Relaxed structures: P63/mmc Sr(0001) on P63/mmc SrCuAs(11-20)

4 cells of Sr(0001) on 1 of SrCuAs(11-20), with [1-100] along [1-100]; the film is strained by −0.4% and −0.8% in the plane and +0.1% along its normal. The learned potential PET-MAD placed the film on the substrate, for up to three pairs of terminations. DFT then relaxed up to 6 Å on each side of the interface, with the rest of the substrate held and the rest of the film rigid, and the same atoms of each slab alone.

The interface (As22Cu22Sr38), relaxed in r2SCAN+rVV10:
82
Lattice="7.3473 0 0 0 8.5123 0 0 0 48" pbc="T T F"
As 2.3 2.123 6.841
As 5.05 6.378 6.842
Sr 0 4.257 6.878
Sr 0.003 8.511 6.879
Cu 4.589 2.126 7.205
Cu 2.756 6.377 7.204
Cu 1.273 2.129 8.998
As 6.165 2.127 8.969
Sr 3.673 4.254 9.009
As 1.184 6.384 8.974
Cu 6.076 6.385 9
Sr 3.672 8.511 9.005
Sr 7.346 0 11.117
As 2.443 2.125 11.126
Cu 4.895 2.128 11.106
Sr 0.001 4.254 11.118
Cu 2.455 6.385 11.108
As 4.906 6.382 11.128
Sr 3.674 0 13.22
Cu 1.225 2.128 13.22
As 6.123 2.128 13.22
Sr 3.674 4.256 13.22
As 1.225 6.384 13.22
Cu 6.123 6.384 13.22
Sr 0 0 15.341
As 2.449 2.128 15.341
Cu 4.898 2.128 15.341
Sr 0 4.256 15.341
Cu 2.449 6.384 15.341
As 4.898 6.384 15.341
Sr 3.674 0 17.462
Cu 1.225 2.128 17.462
As 6.123 2.128 17.462
Sr 3.674 4.256 17.462
As 1.225 6.384 17.462
Cu 6.123 6.384 17.462
Sr 0 0 19.583
As 2.449 2.128 19.583
Cu 4.898 2.128 19.583
Sr 0 4.256 19.583
Cu 2.449 6.384 19.583
As 4.898 6.384 19.583
Sr 3.674 0 21.704
Cu 1.225 2.128 21.704
As 6.123 2.128 21.704
Sr 3.674 4.256 21.704
As 1.225 6.384 21.704
Cu 6.123 6.384 21.704
Sr 7.346 0 23.798
As 2.455 2.128 23.816
Cu 4.89 2.128 23.805
Sr 7.346 4.255 23.798
Cu 2.454 6.384 23.805
As 4.889 6.384 23.815
Cu 1.239 2.128 25.912
As 6.101 2.127 25.894
As 1.24 6.384 25.894
Cu 6.103 6.384 25.908
Sr 3.67 0.001 25.994
Sr 3.67 4.254 25.994
Sr 7.341 4.257 27.848
Sr 7.341 8.511 27.847
As 2.374 2.128 28.131
As 4.965 6.383 28.123
Cu 5.028 2.128 28.258
Cu 2.316 6.384 28.252
Sr 3.691 4.262 30.16
Sr 3.691 8.507 30.16
Sr 0.12 2.128 30.944
Sr 7.343 6.384 30.974
Sr 4.556 2.126 34.034
Sr 4.55 6.382 34.123
Sr 0.926 0.002 34.363
Sr 0.926 4.252 34.362
Sr 7.101 2.126 37.771
Sr 3.428 4.254 37.771
Sr 7.101 6.382 37.771
Sr 3.428 8.51 37.771
Sr 0.975 0.001 41.228
Sr 4.649 2.129 41.228
Sr 0.975 4.257 41.228
Sr 4.649 6.385 41.228

The strained slab of P63/mmc Sr(0001) alone (Sr16), relaxed in r2SCAN+rVV10:
16
Lattice="7.3473 0 0 0 8.5123 0 0 0 24" pbc="T T F"
Sr 3.406 0 6.784
Sr 7.08 2.128 6.784
Sr 3.406 4.256 6.784
Sr 7.08 6.384 6.784
Sr 4.621 2.117 10.239
Sr 0.947 4.245 10.239
Sr 4.621 6.373 10.239
Sr 0.947 8.502 10.239
Sr 7.078 2.121 13.759
Sr 3.405 4.249 13.759
Sr 7.078 6.377 13.759
Sr 3.405 8.505 13.759
Sr 4.626 2.124 17.216
Sr 0.953 4.252 17.216
Sr 4.626 6.38 17.216
Sr 0.953 8.509 17.216
